Relaxed structures: Fm-3m CdO(100) on P3121 GeO2(10-11)

3 cells of CdO(100) on 1 of GeO2(10-11), with [001] along [1-210]; the film is strained by +4.7% and +0.3% in the plane and −2.0% along its normal. The learned potential PET-MAD placed the film on the substrate, for up to three pairs of terminations. DFT then relaxed up to 6 Å on each side of the interface, with the rest of the substrate held and the rest of the film rigid, and the same atoms of each slab alone.

The interface (30 Cd, 18 Ge and 66 O atoms), relaxed in r2SCAN+rVV10:
114
Lattice="4.9275 0 0 -2.4637 7.081 0 0 0 56" pbc="T T F"
O 1.524 1.927 7.033
O -0.445 4.033 7.742
Ge 0.605 2.662 8.183
O 2.32 5.785 8.328
Ge -1.002 5.257 8.78
O -0.179 6.808 8.878
Ge 1.492 7.062 9.131
O -0.537 1.62 9.189
O 1.402 3.348 9.669
O -1.032 4.797 10.49
O 1.804 6.716 11.086
Ge 1.156 2.746 11.262
O 2.004 1.218 11.561
Ge 2.807 5.279 11.724
O -0.425 2.464 11.948
Ge 3.618 1 12.15
O 1.726 4.053 12.294
O -1.168 5.784 13.081
O 3.76 0.464 13.792
O 1.726 2.195 14.579
Ge -1.364 5.299 14.754
O -0.559 3.769 15.043
Ge 2.727 0.869 15.139
O 1.905 5.05 15.235
Ge 1.1 3.521 15.524
O -0.737 6.625 15.699
O 3.76 1.275 16.486
O 1.296 3.035 17.197
O -0.737 4.766 17.984
Ge 3.564 0.789 18.159
O 1.905 6.341 18.449
Ge 0.264 3.441 18.544
O 1.905 0.541 18.64
Ge -1.364 6.092 18.93
O 4.19 2.115 19.105
O 1.296 3.846 19.892
O -1.168 5.607 20.603
O 4.193 0.25 21.35
Ge 1.111 3.361 21.569
O 1.923 1.839 21.848
O -0.545 3.097 22.037
Ge 2.725 6.022 21.951
Ge 3.577 1.566 22.322
O 1.744 4.683 22.51
O -1.173 6.461 23.284
O 3.796 1.002 23.952
O 1.904 2.777 24.972
Ge -1.264 5.946 24.951
O -0.416 4.43 25.114
Ge 3.029 1.498 25.445
O 2.041 5.638 25.529
Ge 1.151 4.102 25.809
O 1.953 0.132 25.934
O -0.692 2.036 26.553
O 1.045 3.904 27.552
Cd 0.564 0.903 28.043
Cd 3.226 3.404 28.202
Cd 0.622 5.994 28.289
O -1.709 5.726 28.355
O 2.742 1.094 28.491
O 0.486 1.182 30.5
O 3.089 3.461 30.508
Cd 3.029 1.105 30.615
Cd 0.631 3.423 30.568
O 0.647 5.673 30.564
Cd -1.847 5.811 30.556
Cd 0.6 1.084 32.84
O 3.064 1.084 32.84
O 0.6 3.445 32.84
Cd 3.064 3.445 32.84
O -1.864 5.805 32.84
Cd 0.6 5.805 32.84
O 0.6 1.084 35.146
Cd 3.064 1.084 35.146
Cd 0.6 3.445 35.146
O 3.064 3.445 35.146
Cd -1.864 5.805 35.146
O 0.6 5.805 35.146
Cd 0.6 1.084 37.452
O 3.064 1.084 37.452
O 0.6 3.445 37.452
Cd 3.064 3.445 37.452
O -1.864 5.805 37.452
Cd 0.6 5.805 37.452
O 0.6 1.084 39.758
Cd 3.064 1.084 39.758
Cd 0.6 3.445 39.758
O 3.064 3.445 39.758
Cd -1.864 5.805 39.758
O 0.6 5.805 39.758
Cd 0.6 1.084 42.064
O 3.064 1.084 42.064
O 0.6 3.445 42.064
Cd 3.064 3.445 42.064
O -1.864 5.805 42.064
Cd 0.6 5.805 42.064
O 0.6 1.084 44.37
Cd 3.064 1.084 44.37
Cd 0.6 3.445 44.37
O 3.064 3.445 44.37
Cd -1.864 5.805 44.37
O 0.6 5.805 44.37
Cd 0.603 1.083 46.66
O 3.061 1.085 46.652
O 0.597 3.445 46.652
Cd 3.066 3.443 46.66
O -1.866 5.805 46.652
Cd 0.603 5.803 46.66
Cd 3.07 1.084 48.934
Cd 0.606 3.444 48.934
Cd -1.858 5.805 48.934
O 0.597 1.084 48.952
O 3.061 3.445 48.952
O 0.597 5.805 48.952

The strained slab of Fm-3m CdO(100) alone (30 Cd and 30 O atoms), relaxed in r2SCAN+rVV10:
60
Lattice="4.9275 0 0 -2.4637 7.081 0 0 0 34.56" pbc="T T F"
Cd 0.603 1.087 6.949
O 3.059 1.088 6.933
O 0.596 3.448 6.933
Cd 3.067 3.448 6.949
O -1.868 5.809 6.933
Cd 0.603 5.808 6.949
O 0.597 1.088 9.233
Cd 3.062 1.086 9.225
Cd 0.599 3.446 9.225
O 3.06 3.448 9.233
Cd -1.865 5.807 9.225
O 0.597 5.809 9.233
Cd 0.598 1.088 11.515
O 3.062 1.088 11.515
O 0.598 3.448 11.515
Cd 3.062 3.448 11.515
O -1.865 5.808 11.515
Cd 0.598 5.808 11.515
O 0.598 1.088 13.821
Cd 3.062 1.088 13.821
Cd 0.598 3.448 13.821
O 3.062 3.448 13.821
Cd -1.865 5.808 13.821
O 0.598 5.808 13.821
Cd 0.598 1.088 16.127
O 3.062 1.088 16.127
O 0.598 3.448 16.127
Cd 3.062 3.448 16.127
O -1.865 5.808 16.127
Cd 0.598 5.808 16.127
O 0.598 1.088 18.433
Cd 3.062 1.088 18.433
Cd 0.598 3.448 18.433
O 3.062 3.448 18.433
Cd -1.865 5.808 18.433
O 0.598 5.808 18.433
Cd 0.598 1.088 20.739
O 3.062 1.088 20.739
O 0.598 3.448 20.739
Cd 3.062 3.448 20.739
O -1.865 5.808 20.739
Cd 0.598 5.808 20.739
O 0.598 1.088 23.045
Cd 3.062 1.088 23.045
Cd 0.598 3.448 23.045
O 3.062 3.448 23.045
Cd -1.865 5.808 23.045
O 0.598 5.808 23.045
Cd 0.601 1.086 25.334
O 3.059 1.088 25.326
O 0.596 3.448 25.326
Cd 3.065 3.446 25.334
O -1.868 5.809 25.326
Cd 0.601 5.807 25.334
O 0.595 1.087 27.626
Cd 3.068 1.087 27.609
Cd 0.604 3.448 27.609
O 3.059 3.448 27.626
Cd -1.859 5.808 27.609
O 0.595 5.808 27.626
